Relaxed crystal structures

Tl2HgS2 (Pbam), relaxed in r2SCAN+rVV10:
{"group": "Pbam", "cell": {"a": 6.052, "b": 11.479, "c": 3.939}, "sites": [["Tl", "4g", 0.0936, 0.3592, 0], ["Hg", "2b", 0, 0, 0.5], ["S", "4h", 0.2755, 0.6655, 0.5]]}

HgZn2S3 (Imm2), relaxed in r2SCAN+rVV10:
{"group": "Imm2", "cell": {"a": 3.884, "b": 11.736, "c": 5.574}, "sites": [["Hg", "2a", 0, 0, 0], ["Zn", "4d", 0, 0.3305, 0.0086], ["S", "2b", 0, 0.5, 0.796], ["S", "4d", 0, 0.1782, 0.7411]]}

LiTlS (P4/nmm), relaxed in r2SCAN+rVV10:
{"group": "P4/nmm", "origin": 2, "cell": {"a": 3.919, "c": 8.351}, "sites": [["Li", "2a", 0.75, 0.25, 0], ["Tl", "2c", 0.25, 0.25, 0.6573], ["S", "2c", 0.25, 0.25, 0.1712]]}

NaTlS (P4/nmm), relaxed in r2SCAN+rVV10:
{"group": "P4/nmm", "origin": 2, "cell": {"a": 4.671, "c": 6.822}, "sites": [["Na", "2a", 0.75, 0.25, 0], ["Tl", "2c", 0.25, 0.25, 0.6403], ["S", "2c", 0.25, 0.25, 0.2274]]}

Tl2SrS2 (R-3m), relaxed in r2SCAN:
{"group": "R-3m", "cell": {"a": 4.238, "c": 29.099}, "sites": [["Sr", "3a", 0, 0, 0], ["Tl", "6c", 0, 0, 0.2166], ["S", "6c", 0, 0, 0.3927]]}

Tl2BaS2 (P-3m1), relaxed in r2SCAN:
{"group": "P-3m1", "cell": {"a": 4.371, "c": 9.959}, "sites": [["Ba", "1a", 0, 0, 0], ["Tl", "2d", "1/3", "2/3", 0.6487], ["S", "2d", "1/3", "2/3", 0.1884]]}

Tl2PbS2 (R-3m), relaxed in r2SCAN:
{"group": "R-3m", "cell": {"a": 4.222, "c": 28.698}, "sites": [["Pb", "3a", 0, 0, 0], ["Tl", "6c", 0, 0, 0.2165], ["S", "6c", 0, 0, 0.393]]}

Tl4BaS3 (R-3m), relaxed in r2SCAN+rVV10:
{"group": "R-3m", "cell": {"a": 4.343, "c": 44.795}, "sites": [["Ba", "3a", 0, 0, 0], ["Tl", "6c", 0, 0, 0.2562], ["Tl", "6c", 0, 0, 0.1319], ["S", "6c", 0, 0, 0.3751], ["S", "3b", 0, 0, 0.5]]}

Tl4Ba3S5 (P-3m1), relaxed in r2SCAN+rVV10:
{"group": "P-3m1", "cell": {"a": 4.432, "c": 21.954}, "sites": [["Ba", "1a", 0, 0, 0], ["Ba", "2d", "1/3", "2/3", 0.8288], ["Tl", "2d", "1/3", "2/3", 0.3249], ["Tl", "2d", "1/3", "2/3", 0.5687], ["S", "2d", "1/3", "2/3", 0.0855], ["S", "2c", 0, 0, 0.2544], ["S", "1b", 0, 0, 0.5]]}

NaTlS (R-3m), relaxed in r2SCAN:
{"group": "R-3m", "cell": {"a": 4.455, "c": 28.468}, "sites": [["Na", "6c", 0, 0, 0.2991], ["Tl", "6c", 0, 0, 0.1222], ["S", "6c", 0, 0, 0.4001]]}

Tl4SrHgS4 (R-3m), relaxed in r2SCAN+rVV10:
{"group": "R-3m", "cell": {"a": 4.111, "c": 56.248}, "sites": [["Sr", "3a", 0, 0, 0], ["Hg", "3b", 0, 0, 0.5], ["Tl", "6c", 0, 0, 0.3948], ["Tl", "6c", 0, 0, 0.1106], ["S", "6c", 0, 0, 0.302], ["S", "6c", 0, 0, 0.193]]}

HgZnS2 (Pmc21), relaxed in r2SCAN+rVV10:
{"group": "Pmc2_1", "cell": {"a": 3.928, "b": 6.918, "c": 6.542}, "sites": [["Hg", "2a", 0, 0.3255, 0], ["Zn", "2b", 0.5, 0.8372, 0.9893], ["S", "2a", 0, 0.3204, 0.3873], ["S", "2b", 0.5, 0.857, 0.3446]]}
